Relaxed structures from a DFT study of interstitial O at the Σ9 (221)[1-10] symmetric tilt grain boundary in CsCl-type RuAl

They can include metastable forms and reference structures, such as a clean host or a free molecule. Learned potentials proposed many of the starting structures, and made any amorphous part.

A slab (Al72ORu72, net moment 8.3 μB), relaxed in r2SCAN with the first 21 atoms held:
145
Lattice="6.328 6.328 0 -6.328 6.328 0 0 0 36.23" pbc="T T F"
Al -2.109 6.254 15.664
Al 2.109 6.254 15.664
Al 0 12.582 15.664
Ru -4.219 7.867 16.067
Ru 0 7.867 16.067
Ru 4.219 7.867 16.067
Ru -2.109 4.2 17.331
Ru 2.109 4.2 17.331
Al -4.219 5.71 17.33
Al 0 5.71 17.33
Al 4.219 5.71 17.33
Ru 0 10.528 17.331
Al 0 2.807 17.37
Al -2.109 9.135 17.37
Al 2.109 9.135 17.37
Ru -4.219 7.859 18.601
Ru 0 7.859 18.601
Ru 4.219 7.859 18.601
Al -2.109 6.256 18.995
Al 2.109 6.256 18.995
Al 0 12.584 18.995
Ru -4.222 4.967 6.488
Ru -0.003 4.967 6.488
Ru 4.216 4.967 6.488
Al -0.002 0.103 6.807
Al -2.112 6.431 6.807
Al 2.107 6.431 6.807
Ru -4.221 7.699 7.258
Ru -0.003 7.699 7.258
Ru 4.216 7.699 7.258
Al -0.003 2.721 7.772
Al -2.112 9.048 7.772
Al 2.106 9.049 7.772
Ru -2.112 4.199 8.024
Ru 2.106 4.199 8.023
Ru -0.003 10.527 8.023
Al -4.221 5.65 8.837
Al -0.002 5.65 8.837
Al 4.216 5.65 8.837
Ru -0.002 0.684 9.278
Ru -2.111 7.012 9.278
Ru 2.107 7.012 9.278
Al 2.107 2.11 9.739
Al -0.002 8.438 9.739
Al 4.216 8.438 9.739
Ru -0.002 3.495 10.201
Ru -2.111 9.823 10.201
Ru 2.107 9.823 10.201
Al -2.111 4.874 10.669
Al 2.108 4.874 10.67
Al -0.002 11.202 10.669
Ru -4.22 6.319 11.228
Ru -0.001 6.319 11.228
Ru 4.218 6.319 11.228
Al -0.001 1.436 11.774
Al -2.11 7.764 11.774
Al 2.108 7.764 11.774
Ru -2.111 2.813 12.232
Ru 2.108 2.812 12.232
Ru -0.001 9.141 12.232
Al -0.002 4.181 12.684
Al -2.111 10.509 12.684
Al 2.108 10.509 12.684
Ru -2.111 5.631 13.167
Ru 2.107 5.631 13.167
Ru -0.002 11.959 13.167
Al -4.22 7.009 13.649
Al -0.001 7.009 13.649
Al 4.217 7.009 13.649
Ru 0 2.11 14.4
Ru -2.109 8.438 14.4
Ru 2.11 8.438 14.4
Al -2.109 3.613 14.673
Al 2.11 3.613 14.674
Al 0 9.941 14.673
Ru -4.219 4.896 15.14
Ru 0 4.896 15.14
Ru 4.218 4.896 15.14
Ru -4.22 4.891 19.518
Ru -0.001 4.89 19.518
Ru 4.217 4.89 19.518
Al -2.112 3.608 19.981
Al 2.107 3.607 19.984
Al -0.001 9.936 19.981
Ru -0.003 2.097 20.279
Ru -2.111 8.425 20.279
Ru 2.107 8.426 20.277
Al -4.222 6.989 21.03
Al -0.004 6.988 21.029
Al 4.215 6.988 21.029
Ru -2.113 5.624 21.488
Ru 2.105 5.623 21.492
Ru -0.004 11.952 21.488
Al -0.004 4.188 21.975
Al -2.115 10.516 21.975
Al 2.105 10.517 21.974
Ru -2.112 2.799 22.419
Ru 2.104 2.797 22.424
Ru -0.006 9.127 22.419
Al -0.005 1.427 22.9
Al -2.114 7.754 22.9
Al 2.104 7.758 22.891
Ru -4.225 6.323 23.481
Ru -0.005 6.321 23.476
Ru 4.212 6.321 23.476
Al -2.116 4.885 23.952
Al 2.103 4.874 23.963
Al -0.006 11.213 23.952
Ru -0.007 3.508 24.444
Ru -2.115 9.836 24.443
Ru 2.103 9.834 24.439
Al -2.115 2.123 24.911
Al 2.103 2.125 24.923
Al -0.008 8.451 24.911
Ru -0.002 0.682 25.413
Ru -2.12 7.009 25.413
Ru 2.102 7.006 25.397
Al -4.226 5.586 25.979
Al -0.003 5.588 25.972
Al 4.207 5.588 25.971
Ru -2.117 4.219 26.443
Ru -0.008 10.547 26.443
Ru 2.102 4.212 26.466
Al -0.011 2.788 26.902
Al -2.114 9.116 26.901
Al 2.101 9.108 26.892
Ru -4.227 7.709 27.377
Ru -0.007 7.72 27.357
Ru 4.209 7.72 27.357
Al -2.116 6.324 27.906
Al 2.101 6.342 27.894
Al 6.317 6.324 27.904
Ru -4.228 4.869 28.501
Ru 0.002 4.905 28.487
Ru 4.199 4.904 28.486
Al -2.1 3.475 28.864
Al -0.027 9.801 28.864
Al 2.098 3.529 28.96
Ru -0.015 2.114 29.345
Ru -2.116 8.445 29.346
Ru 2.1 8.451 29.369
Al -0.035 7.11 29.724
Al 4.233 7.108 29.724
Al -4.232 6.997 29.766
O 2.108 2.366 30.4

A slab (Al72ORu72, net moment 7.9 μB), relaxed in r2SCAN with the first 21 atoms held:
145
Lattice="6.328 6.328 0 -6.328 6.328 0 0 0 36.23" pbc="T T F"
Al -2.109 6.254 15.664
Al 2.109 6.254 15.664
Al 0 12.582 15.664
Ru -4.219 7.867 16.067
Ru 0 7.867 16.067
Ru 4.219 7.867 16.067
Ru -2.109 4.2 17.331
Ru 2.109 4.2 17.331
Al -4.219 5.71 17.33
Al 0 5.71 17.33
Al 4.219 5.71 17.33
Ru 0 10.528 17.331
Al 0 2.807 17.37
Al -2.109 9.135 17.37
Al 2.109 9.135 17.37
Ru -4.219 7.859 18.601
Ru 0 7.859 18.601
Ru 4.219 7.859 18.601
Al -2.109 6.256 18.995
Al 2.109 6.256 18.995
Al 0 12.584 18.995
O -3.294 6.597 5.709
Ru 0.175 4.903 6.441
Ru -4.318 5.01 6.431
Ru 4.17 4.939 6.487
Al -1.897 6.359 6.77
Al 2.117 6.467 6.808
Al 6.246 6.4 6.851
Ru -4.25 7.698 7.193
Ru 4.207 7.709 7.282
Ru 0.051 7.776 7.289
Al -0.027 2.72 7.764
Al -2.12 9.044 7.787
Al 2.154 9.116 7.765
Ru 2.097 4.182 8.047
Ru -0.003 10.5 8.035
Ru -2.095 4.19 8.072
Al -4.209 5.632 8.81
Al 4.214 5.647 8.836
Al -0.002 5.653 8.804
Ru -2.114 7.007 9.234
Ru 0.012 0.691 9.277
Ru 2.11 7.023 9.283
Al -4.214 8.433 9.737
Al -2.105 2.113 9.753
Al -0.007 8.436 9.759
Ru 0.005 3.504 10.202
Ru -2.117 9.826 10.212
Ru 2.107 9.826 10.208
Al -2.107 4.88 10.668
Al 2.107 4.884 10.677
Al 0.001 11.204 10.674
Ru -4.216 6.319 11.213
Ru -0.003 6.319 11.22
Ru 4.221 6.318 11.23
Al 0 1.438 11.775
Al -2.109 7.755 11.758
Al 2.107 7.764 11.777
Ru -2.11 2.813 12.235
Ru 2.108 2.811 12.23
Ru -0.005 9.141 12.239
Al 0 4.183 12.683
Al -2.112 10.509 12.692
Al 2.109 10.512 12.684
Ru -2.111 5.632 13.167
Ru 2.107 5.633 13.169
Ru 0.001 11.959 13.168
Al -4.218 7.008 13.643
Al -0.001 7.006 13.645
Al 4.22 7.009 13.65
Ru 0.005 2.11 14.4
Ru -2.108 8.434 14.399
Ru 2.11 8.438 14.403
Al -2.107 3.613 14.676
Al 2.111 3.612 14.672
Al 0 9.942 14.677
Ru -4.217 4.897 15.14
Ru 0.001 4.897 15.14
Ru 4.219 4.897 15.142
Ru -4.219 4.89 19.518
Ru 0 4.89 19.518
Ru 4.218 4.89 19.518
Al -2.11 3.608 19.982
Al 2.109 3.607 19.982
Al 0 9.935 19.982
Ru -0.001 2.097 20.278
Ru -2.11 8.425 20.278
Ru 2.109 8.425 20.278
Al -4.22 6.988 21.029
Al -0.001 6.988 21.029
Al 4.217 6.988 21.029
Ru -2.111 5.624 21.489
Ru 2.108 5.624 21.489
Ru -0.002 11.952 21.489
Al -0.001 4.188 21.975
Al -2.111 10.516 21.975
Al 2.108 10.516 21.975
Ru -2.11 2.798 22.42
Ru 2.108 2.798 22.42
Ru -0.001 9.126 22.42
Al -0.001 1.427 22.899
Al -2.111 7.755 22.899
Al 2.108 7.755 22.899
Ru -4.22 6.321 23.477
Ru -0.002 6.322 23.477
Ru 4.217 6.322 23.477
Al -2.111 4.882 23.955
Al 2.108 4.882 23.955
Al -0.001 11.21 23.954
Ru -0.001 3.507 24.443
Ru -2.11 9.835 24.443
Ru 2.108 9.835 24.443
Al -2.11 2.123 24.914
Al 2.108 2.123 24.914
Al -0.001 8.45 24.914
Ru -0.001 0.68 25.411
Ru -2.11 7.008 25.411
Ru 2.108 7.008 25.411
Al -4.22 5.586 25.973
Al -0.001 5.586 25.973
Al 4.217 5.586 25.973
Ru -2.111 4.217 26.448
Ru 2.108 4.217 26.447
Ru -0.002 10.545 26.447
Al -0.002 2.788 26.904
Al -2.111 9.116 26.903
Al 2.108 9.116 26.904
Ru -4.22 7.711 27.359
Ru -0.002 7.711 27.359
Ru 4.217 7.711 27.359
Al -2.111 6.328 27.902
Al 2.107 6.328 27.902
Al 6.326 6.329 27.901
Ru -4.221 4.895 28.494
Ru -0.002 4.895 28.494
Ru 4.216 4.895 28.494
Al -2.111 3.473 28.87
Al 2.108 3.473 28.87
Al -0.002 9.801 28.87
Ru -0.001 2.109 29.372
Ru -2.111 8.437 29.372
Ru 2.108 8.437 29.372
Al -4.221 7.091 29.735
Al -0.002 7.091 29.735
Al 4.216 7.091 29.735

A slab (Al72ORu72, net moment 7.9 μB), relaxed in r2SCAN with the first 21 atoms held:
145
Lattice="6.328 6.328 0 -6.328 6.328 0 0 0 36.23" pbc="T T F"
Al -2.109 6.254 15.664
Al 2.109 6.254 15.664
Al 0 12.582 15.664
Ru -4.219 7.867 16.067
Ru 0 7.867 16.067
Ru 4.219 7.867 16.067
Ru -2.109 4.2 17.331
Ru 2.109 4.2 17.331
Al -4.219 5.71 17.33
Al 0 5.71 17.33
Al 4.219 5.71 17.33
Ru 0 10.528 17.331
Al 0 2.807 17.37
Al -2.109 9.135 17.37
Al 2.109 9.135 17.37
Ru -4.219 7.859 18.601
Ru 0 7.859 18.601
Ru 4.219 7.859 18.601
Al -2.109 6.256 18.995
Al 2.109 6.256 18.995
Al 0 12.584 18.995
O -2.116 8.079 6.238
Ru -4.207 4.898 6.471
Ru -0.032 4.898 6.471
Ru 4.211 5.12 6.468
Al -2.118 6.344 6.719
Al 0.082 0.104 6.825
Al 2.012 6.43 6.826
Ru 4.212 7.648 7.249
Ru -4.198 7.715 7.294
Ru -0.035 7.714 7.294
Al -2.116 9.147 7.73
Al 0.012 2.693 7.782
Al 2.083 9.02 7.781
Ru -2.116 4.154 8.029
Ru 2.099 4.215 8.047
Ru -0.002 10.544 8.046
Al -4.221 5.653 8.818
Al -0.009 5.652 8.818
Al 4.212 5.63 8.862
Ru -0.006 0.682 9.283
Ru -2.115 7.018 9.264
Ru 2.104 7.011 9.283
Al 2.097 2.112 9.74
Al 0.002 8.441 9.739
Al 4.213 8.436 9.742
Ru -0.007 3.5 10.201
Ru -2.114 9.813 10.203
Ru 2.107 9.828 10.201
Al -2.114 4.876 10.666
Al 2.103 4.871 10.673
Al -0.003 11.199 10.673
Ru -4.216 6.32 11.222
Ru -0.01 6.321 11.222
Ru 4.215 6.317 11.237
Al -0.001 1.438 11.775
Al -2.113 7.759 11.773
Al 2.104 7.765 11.775
Ru -2.113 2.809 12.232
Ru 2.105 2.812 12.233
Ru -0.003 9.14 12.233
Al -0.005 4.183 12.684
Al -2.113 10.504 12.686
Al 2.108 10.51 12.684
Ru -2.113 5.63 13.166
Ru 2.104 5.631 13.167
Ru -0.002 11.959 13.167
Al -4.219 7.006 13.647
Al -0.005 7.006 13.647
Al 4.216 7.011 13.655
Ru 0.003 2.108 14.399
Ru -2.11 8.436 14.4
Ru 2.105 8.436 14.399
Al -2.11 3.61 14.673
Al 2.109 3.614 14.674
Al -0.001 9.941 14.674
Ru -4.218 4.895 15.141
Ru -0.001 4.895 15.141
Ru 4.218 4.896 15.14
Ru -4.219 4.89 19.518
Ru 0 4.89 19.518
Ru 4.219 4.89 19.518
Al -2.109 3.608 19.982
Al 2.11 3.607 19.982
Al 0 9.935 19.982
Ru 0 2.097 20.278
Ru -2.11 8.425 20.279
Ru 2.109 8.425 20.278
Al -4.219 6.988 21.029
Al 0 6.988 21.029
Al 4.218 6.988 21.029
Ru -2.11 5.624 21.489
Ru 2.109 5.624 21.489
Ru 0 11.952 21.489
Al 0 4.188 21.975
Al -2.109 10.516 21.975
Al 2.109 10.516 21.975
Ru -2.109 2.798 22.42
Ru 2.109 2.798 22.42
Ru 0 9.126 22.42
Al 0 1.427 22.899
Al -2.109 7.755 22.899
Al 2.109 7.755 22.899
Ru -4.219 6.322 23.477
Ru 0 6.321 23.477
Ru 4.218 6.321 23.477
Al -2.109 4.882 23.955
Al 2.11 4.882 23.955
Al 0 11.21 23.955
Ru 0.001 3.507 24.443
Ru -2.109 9.835 24.443
Ru 2.11 9.834 24.443
Al -2.109 2.123 24.914
Al 2.11 2.123 24.914
Al 0.001 8.45 24.914
Ru 0.001 0.68 25.411
Ru -2.108 7.008 25.411
Ru 2.11 7.008 25.411
Al -4.218 5.586 25.973
Al 0.001 5.586 25.973
Al 4.219 5.586 25.973
Ru -2.109 4.217 26.448
Ru 2.11 4.217 26.447
Ru 0 10.544 26.447
Al 0 2.788 26.904
Al -2.109 9.116 26.904
Al 2.11 9.115 26.904
Ru -4.218 7.711 27.359
Ru 0 7.711 27.359
Ru 4.219 7.711 27.359
Al 0 0 27.902
Al -2.109 6.328 27.902
Al 2.109 6.328 27.901
Ru -4.219 4.895 28.494
Ru 0 4.895 28.494
Ru 4.219 4.895 28.494
Al -2.109 3.473 28.87
Al 2.11 3.473 28.87
Al 0.001 9.801 28.87
Ru 0.001 2.109 29.372
Ru -2.108 8.437 29.372
Ru 2.11 8.437 29.372
Al -4.218 7.091 29.735
Al 0 7.091 29.735
Al 4.219 7.091 29.735

A slab (Al72ORu72, net moment 8 μB), relaxed in r2SCAN with the first 21 atoms held:
145
Lattice="6.328 6.328 0 -6.328 6.328 0 0 0 36.23" pbc="T T F"
Al -2.109 6.254 15.664
Al 2.109 6.254 15.664
Al 0 12.582 15.664
Ru -4.219 7.867 16.067
Ru 0 7.867 16.067
Ru 4.219 7.867 16.067
Ru -2.109 4.2 17.331
Ru 2.109 4.2 17.331
Al -4.219 5.71 17.33
Al 0 5.71 17.33
Al 4.219 5.71 17.33
Ru 0 10.528 17.331
Al 0 2.807 17.37
Al -2.109 9.135 17.37
Al 2.109 9.135 17.37
Ru -4.219 7.859 18.601
Ru 0 7.859 18.601
Ru 4.219 7.859 18.601
Al -2.109 6.256 18.995
Al 2.109 6.256 18.995
Al 0 12.584 18.995
O 2.106 4.985 6.027
Ru -0.039 4.935 6.456
Ru 4.257 4.933 6.457
Ru -4.219 4.994 6.494
Al -0.052 0.114 6.782
Al -2.06 6.443 6.781
Al 2.11 6.588 6.798
Ru -4.22 7.622 7.264
Ru -0.003 7.753 7.275
Ru 4.221 7.753 7.273
Al 0.02 2.712 7.788
Al -2.132 9.039 7.787
Al 2.109 9.1 7.796
Ru -2.075 4.22 7.998
Ru -0.036 10.546 7.998
Ru 2.108 4.147 8.055
Al 0.025 5.662 8.813
Al 4.192 5.663 8.812
Al -4.22 5.627 8.854
Ru -0.007 0.67 9.272
Ru -2.104 6.998 9.272
Ru 2.109 7.028 9.273
Al -2.101 2.118 9.743
Al -4.219 8.414 9.743
Al -0.01 8.446 9.744
Ru 0.018 3.499 10.195
Ru -2.129 9.827 10.194
Ru 2.109 9.821 10.222
Al -2.099 4.871 10.67
Al 2.109 4.886 10.67
Al -0.011 11.199 10.671
Ru -4.219 6.309 11.234
Ru -0.001 6.323 11.22
Ru 4.219 6.323 11.22
Al 0.002 1.436 11.769
Al -2.112 7.765 11.769
Al 2.109 7.757 11.778
Ru -2.106 2.813 12.232
Ru 2.109 2.812 12.233
Ru -0.004 9.141 12.232
Al 0.001 4.183 12.681
Al -2.111 10.511 12.681
Al 2.109 10.506 12.697
Ru -2.11 5.632 13.166
Ru 2.108 5.629 13.169
Ru -0.001 11.96 13.166
Al -4.219 7.011 13.65
Al -0.001 7.007 13.646
Al 4.219 7.007 13.646
Ru -0.001 2.11 14.4
Ru -2.106 8.438 14.4
Ru 2.11 8.434 14.4
Al -2.11 3.614 14.674
Al 2.11 3.611 14.675
Al 0.002 9.941 14.674
Ru -4.218 4.898 15.143
Ru 0 4.896 15.14
Ru 4.219 4.896 15.14
Ru -4.219 4.89 19.518
Ru 0 4.89 19.518
Ru 4.218 4.89 19.518
Al -2.109 3.608 19.982
Al 2.109 3.607 19.982
Al 0 9.935 19.982
Ru 0 2.097 20.278
Ru -2.11 8.425 20.278
Ru 2.109 8.425 20.278
Al -4.219 6.988 21.029
Al -0.001 6.988 21.029
Al 4.218 6.988 21.029
Ru -2.11 5.624 21.489
Ru 2.109 5.624 21.489
Ru -0.001 11.952 21.489
Al 0 4.188 21.975
Al -2.11 10.516 21.975
Al 2.109 10.516 21.975
Ru -2.109 2.798 22.42
Ru 2.109 2.798 22.42
Ru 0 9.126 22.42
Al 0 1.427 22.899
Al -2.11 7.755 22.899
Al 2.109 7.755 22.899
Ru -4.219 6.321 23.477
Ru -0.001 6.321 23.477
Ru 4.218 6.321 23.477
Al -2.11 4.882 23.954
Al 2.109 4.882 23.954
Al 0 11.21 23.954
Ru 0 3.507 24.443
Ru -2.109 9.834 24.443
Ru 2.109 9.834 24.443
Al -2.109 2.122 24.914
Al 2.109 2.122 24.914
Al 0 8.45 24.914
Ru 0 0.68 25.411
Ru -2.109 7.008 25.411
Ru 2.11 7.008 25.411
Al -4.219 5.586 25.973
Al 0 5.586 25.973
Al 4.219 5.586 25.973
Ru -2.11 4.216 26.447
Ru 2.109 4.216 26.447
Ru 0 10.544 26.447
Al 0 2.787 26.903
Al -2.11 9.115 26.903
Al 2.109 9.115 26.903
Ru -4.219 7.711 27.359
Ru 0 7.711 27.359
Ru 4.218 7.711 27.359
Al -0.001 0 27.901
Al -2.11 6.328 27.901
Al 2.109 6.328 27.901
Ru -4.219 4.894 28.494
Ru -0.001 4.894 28.494
Ru 4.218 4.894 28.494
Al -2.109 3.473 28.87
Al 2.109 3.473 28.87
Al 0 9.801 28.87
Ru 0 2.109 29.372
Ru -2.109 8.437 29.372
Ru 2.109 8.437 29.372
Al -4.219 7.091 29.735
Al -0.001 7.09 29.735
Al 4.218 7.091 29.735
